Relaxed surfaces of Cs2MoO4 (Pnma)

Miller indices refer to the conventional cell with roughly a = 8.4 Å, b = 6.5 Å, c = 11.5 Å. A slab's termination, or an adsorbate's site, needn't be the most stable one. Unless it was free, the lattice is the bulk crystal's, which may come from another functional.

A (114) slab (40 Cs, 20 Mo and 80 O atoms), relaxed in r2SCAN+rVV10+U with the first 56 atoms held:
140
Lattice="10.6283 0 0 4.9454 23.4886 0 0 0 30.211" pbc="T T F"
O 9.213 7.335 12.815
Cs 12.362 20.546 12.759
Mo 10.597 8.392 13.13
O 6.887 18.388 13.203
O 5.41 8.356 13.264
Cs 11.836 12.029 13.279
O 10.441 1.485 13.373
O 9.829 23.111 13.396
Mo 15.017 23.244 13.436
O 8.501 12.981 13.513
Cs 10.088 4.491 13.643
O 12.003 7.42 13.582
Cs 12.747 16.111 13.713
O 4.097 18.998 13.675
Cs 2.827 1.75 13.992
O 5.794 22.352 14.03
O 3.571 10.442 14.123
Cs 5.486 13.371 14.061
O 7.073 4.881 14.192
O 5.133 16.377 14.332
Mo 5.502 18.107 14.269
O 10.69 18.24 14.309
Cs 3.738 5.833 14.426
O 10.164 9.505 14.44
O 13.632 22.962 14.502
Mo 4.976 9.47 14.575
O 6.361 10.527 14.89
Cs 8.157 20.805 14.945
O 5.319 2.869 15.321
Cs 8.468 16.08 15.266
Mo 6.704 3.926 15.636
O 2.994 13.923 15.709
O 1.517 3.891 15.771
Cs 7.942 7.564 15.785
O 5.936 18.645 15.902
Mo 11.123 18.778 15.942
O 11.492 20.508 15.879
O 4.607 8.515 16.019
Cs 6.194 0.025 16.15
O 8.109 2.954 16.088
Cs 8.853 11.646 16.219
O 10.832 14.533 16.181
O 12.529 17.887 16.536
Cs 14.507 20.774 16.498
O 10.306 5.976 16.629
Cs 12.221 8.906 16.568
O 3.18 0.415 16.698
O 11.868 11.911 16.838
Mo 12.237 13.641 16.775
O 6.796 13.774 16.815
Cs 10.473 1.367 16.932
O 6.27 5.04 16.947
O 9.739 18.497 17.008
Mo 1.083 5.005 17.081
O 2.468 6.061 17.396
Cs 4.264 16.339 17.452
O 12.586 17.404 8.237
O 9.708 3.989 8.327
Cs 5.083 1.785 8.821
O 6.839 4.254 8.879
Cs 13.101 22.17 9.207
Mo 8.358 3.506 9.34
O 4.33 13.782 9.348
O 8.138 1.732 9.389
O 2.877 3.606 9.413
Cs 11.716 14.667 9.492
Mo 12.823 18.385 9.661
O 14.433 19.161 9.728
O 11.601 19.662 9.802
Cs 10.986 6.089 9.995
Cs 0.66 1.712 10.37
O 13.053 11.848 10.378
Mo 3.89 12.775 10.714
O 8.962 13.082 10.683
O 10.738 22.981 10.699
Cs 5.084 16.287 10.819
O 3.598 6.041 10.864
O 8.782 4.071 10.983
Mo 3.339 4.292 10.969
O 12.618 17.286 11.051
O 2.988 -0.001 11.22
Cs 3.296 9.078 11.17
O 5.171 11.664 11.254
Cs 5.998 20.533 11.285
Cs 6.646 6.132 11.522
O 4.789 3.478 11.584
Cs 9.497 17.884 11.592
O 10.973 9.306 11.669
O 9.005 20.87 11.839
Mo 9.367 22.6 11.761
O 14.608 22.681 11.793
Cs 7.758 10.499 11.927
O 3.482 13.912 12.031
O 7.573 15.291 12.013
O 1.97 3.996 12.06
Mo 8.842 14.06 12.129
O 10.392 14.902 12.352
Cs 7.085 1.801 12.53
Cs 4.595 11.595 17.681
O 6.233 21.983 17.859
Mo 7.783 22.825 18.082
O 9.711 9.401 18.151
O 9.052 21.594 18.198
O 13.144 22.973 18.18
Cs 3.922 2.897 18.284
O 12.646 14.204 18.418
O 7.62 16.015 18.372
O 11.335 4.091 18.542
Mo 7.258 14.285 18.45
O 6.891 9.918 18.627
Cs 7.128 19.001 18.619
Cs 5.034 7.265 18.689
Cs 10.628 16.352 18.926
O 6.51 1.732 18.957
Cs 8.384 4.318 19.041
O 8.692 13.398 18.991
Mo 8.342 9.104 19.242
O 2.899 9.325 19.228
O 14.636 19.599 19.16
O 8.082 7.356 19.347
Cs 11.542 20.598 19.392
O 2.718 0.314 19.528
Mo 7.79 0.621 19.497
O 5.888 13.904 19.512
O 9.256 1.548 19.833
Cs 11.02 11.684 19.841
Cs 11.323 7.307 20.216
O 5.025 17.223 20.409
O 12.821 17.724 20.483
Mo 14.431 18.5 20.55
Cs 4.909 22.218 20.719
O 8.803 9.79 20.798
O 3.542 11.664 20.822
Mo 3.323 9.89 20.871
O 12.296 23.103 20.863
Cs 3.525 14.715 21.004
O 4.841 9.142 21.332
Cs 6.597 11.612 21.39
O 12.601 9.407 21.884
O 14.668 19.481 21.974

A (111) slab (24 Cs, 12 Mo and 48 O atoms), relaxed in r2SCAN+rVV10+U with the first 40 atoms held:
84
Lattice="10.6283 0 0 3.8934 12.5853 0 0 0 32.0111" pbc="T T F"
O 4.742 8.785 12.807
O 12.58 9.557 12.821
Cs 11.31 6.578 12.868
O 11.342 3.045 13.313
Cs 8.327 3.686 13.52
Cs 14.366 12.527 13.639
Cs 4.049 2.142 13.695
Cs 10.088 10.983 13.813
O 7.073 11.624 14.02
O 5.835 5.112 14.512
O 3.045 5.884 14.526
Cs 7.106 8.091 14.466
O 6.413 1.373 15.32
O 10.441 8.412 15.392
Mo 4.45 5.524 15.535
O 9.638 5.654 15.488
Cs 2.827 8.994 15.73
Mo 6.704 11.721 15.748
O 9.202 1.9 15.884
O 12.145 11.773 15.877
O 2.377 0.812 16.134
O 5.319 10.686 16.127
Mo 7.818 0.864 16.263
Cs 11.695 3.591 16.281
O 4.884 6.931 16.523
Mo 10.071 7.062 16.476
O 4.081 4.174 16.619
O 8.109 11.212 16.691
Cs 7.416 4.494 17.545
O 11.477 6.702 17.485
O 8.687 7.473 17.499
O 7.449 0.961 17.991
Cs 4.434 1.602 18.198
Cs 10.473 10.443 18.316
Cs 0.155 0.058 18.372
Cs 6.194 8.9 18.491
O 3.18 9.541 18.698
Cs 3.212 6.008 19.143
O 1.942 3.029 19.19
O 9.78 3.8 19.204
Cs 4.946 8.318 8.634
Cs 8.014 4.232 9.114
O 7.754 9.068 9.214
O 7.084 1.238 9.383
Cs 9.832 0.344 9.452
O 9.559 6.794 9.739
O 6.78 6.657 10.257
Mo 8.203 7.745 10.302
O 10.113 3.213 10.71
O 3.83 10.446 10.669
O 2.983 7.717 10.834
Mo 6.675 1.303 11.098
O 2.297 3.938 11.101
Cs 6.866 11.198 11.137
O 1.41 1.162 11.262
O 6.324 2.994 11.519
O 5.292 0.305 11.558
Mo 0.996 2.863 11.57
Cs 4.633 5.482 11.766
Mo 3.341 9.15 11.797
O 8.515 8.362 11.942
O 8.096 0.777 12.019
O 6.425 11.809 19.992
O 6.007 4.223 20.069
Mo 11.181 3.436 20.215
Cs 9.889 7.103 20.245
Mo 13.526 9.722 20.441
O 8.198 9.591 20.492
O 9.23 12.28 20.453
O 13.112 11.423 20.749
Cs 7.656 1.387 20.874
O 12.225 8.647 20.91
Mo 7.847 11.282 20.913
O 11.539 4.868 21.177
O 10.691 2.139 21.342
O 4.409 9.372 21.302
Mo 6.318 4.84 21.709
O 7.741 5.928 21.754
O 4.963 5.791 22.272
O 7.438 11.347 22.628
Cs 4.69 12.242 22.559
O 6.768 3.517 22.797
Cs 6.507 8.353 22.898
Cs 9.576 4.267 23.377

A (111) slab (40 Cs, 20 Mo and 80 O atoms), relaxed in r2SCAN+rVV10+U with the first 40 atoms held:
140
Lattice="10.6283 0 0 3.8934 12.5853 0 0 0 41.3665" pbc="T T F"
Cs 7.416 4.494 17.545
O 11.477 6.702 17.485
O 8.687 7.473 17.499
O 7.449 0.961 17.991
Cs 4.434 1.602 18.198
Cs 10.473 10.443 18.316
Cs 0.155 0.058 18.372
Cs 6.194 8.9 18.491
O 3.18 9.541 18.698
Cs 3.212 6.008 19.143
O 1.942 3.029 19.19
O 9.78 3.8 19.204
O 6.413 11.875 19.998
O 6.547 6.328 20.07
Mo 11.185 3.44 20.213
O 5.744 3.571 20.166
Cs 9.562 6.911 20.408
Mo 13.439 9.638 20.426
O 8.251 9.69 20.555
O 9.202 12.402 20.562
O 12.054 8.602 20.805
O 13.005 11.314 20.812
Mo 7.818 11.366 20.94
Cs 7.801 1.508 20.959
O 11.619 4.848 21.201
Mo 6.178 4.978 21.153
O 10.816 2.09 21.297
O 4.216 9.128 21.369
Cs 3.523 2.411 22.223
O 7.583 4.618 22.163
O 4.793 5.39 22.177
O 7.449 11.463 22.669
Cs 4.434 12.104 22.876
Cs 6.58 8.36 22.994
Cs 10.784 10.56 23.05
Cs 2.301 6.816 23.168
O 9.915 7.457 23.375
Cs 9.947 3.924 23.821
O 8.676 0.945 23.868
O 5.887 1.717 23.881
Cs 5.011 8.301 8.519
Cs 8.081 4.25 9.131
O 7.795 9.11 9.183
O 7.167 1.289 9.392
Cs 9.891 0.32 9.504
O 9.605 6.85 9.75
O 6.808 6.693 10.208
Mo 8.221 7.789 10.276
O 4.093 10.381 10.53
O 10.144 3.235 10.774
O 3.114 7.717 10.812
Mo 6.744 1.35 11.106
Cs 6.953 11.23 11.18
O 1.449 1.164 11.283
O 2.3 3.967 11.288
O 5.333 0.379 11.534
O 6.431 3.046 11.531
Mo 1.003 2.843 11.658
Mo 3.517 9.178 11.719
Cs 4.716 5.478 11.819
O 8.521 8.406 11.918
O 8.138 0.763 12.032
Cs 11.292 6.707 12.498
O 12.748 9.726 12.649
O 4.823 8.819 12.844
O 11.296 2.917 13.395
Cs 8.373 3.664 13.633
Cs 10.198 10.917 13.604
Cs 4.023 2.116 13.721
Cs 14.373 12.492 13.757
O 7.237 11.561 14.1
O 3.07 5.887 14.518
Cs 7.105 8.152 14.527
O 5.875 5.184 14.574
O 6.414 1.455 15.335
O 10.443 8.46 15.417
O 9.64 5.692 15.459
Mo 4.45 5.552 15.568
Cs 2.814 9.005 15.684
Mo 6.741 11.711 15.795
O 12.053 11.758 15.843
O 9.221 1.842 15.891
O 2.386 0.809 16.103
O 5.333 10.682 16.101
Mo 7.795 0.859 16.26
Cs 11.697 3.617 16.287
Mo 10.078 7.083 16.469
O 4.085 4.189 16.635
O 4.824 6.964 16.569
O 8.062 11.234 16.86
O 13.194 9.769 24.506
O 2.65 4.229 24.732
O 1.911 1.454 24.797
Mo 7.286 1.335 24.897
Cs 5.667 4.801 25.079
Mo 9.569 7.56 25.106
O 4.349 7.609 25.264
O 5.295 10.322 25.266
O 8.142 6.576 25.476
O 9.203 9.245 25.523
Mo 3.887 9.293 25.571
Cs 7.814 11.999 25.683
Mo 2.285 2.866 25.798
O 7.723 2.726 25.908
O 10.814 12.544 25.949
O 10.95 6.964 26.031
Cs 10.258 0.266 26.839
O 3.665 2.532 26.848
O 11.488 3.234 26.792
O 3.391 9.443 27.266
Cs 2.712 6.302 27.645
Cs 6.883 8.512 27.61
Cs 8.99 4.755 27.734
Cs 11.059 10.087 27.763
O 6.067 5.501 27.971
O 5.805 12.184 28.523
O 8.508 11.277 28.717
Cs 6.071 1.711 28.868
O 9.225 7.655 29.335
O 8.842 0.012 29.449
Cs 2.019 2.94 29.547
Mo 7.112 11.826 29.648
Mo 5.732 5.575 29.708
O 10.932 5.373 29.835
O 12.031 8.039 29.833
O 4.435 4.451 30.079
O 5.286 7.254 30.084
Cs 3.676 9.773 30.187
Mo 10.619 7.068 30.261
O 3.621 0.701 30.555
O 7.219 5.184 30.592
O 6.535 10.623 30.836
Mo 9.142 0.63 31.09
O 10.555 1.725 31.159
O 7.758 1.568 31.616
Cs 7.472 8.099 31.862
O 10.196 7.129 31.975
Cs 9.282 4.169 32.235
O 13.462 11.893 32.184
Cs 1.724 0.117 32.847
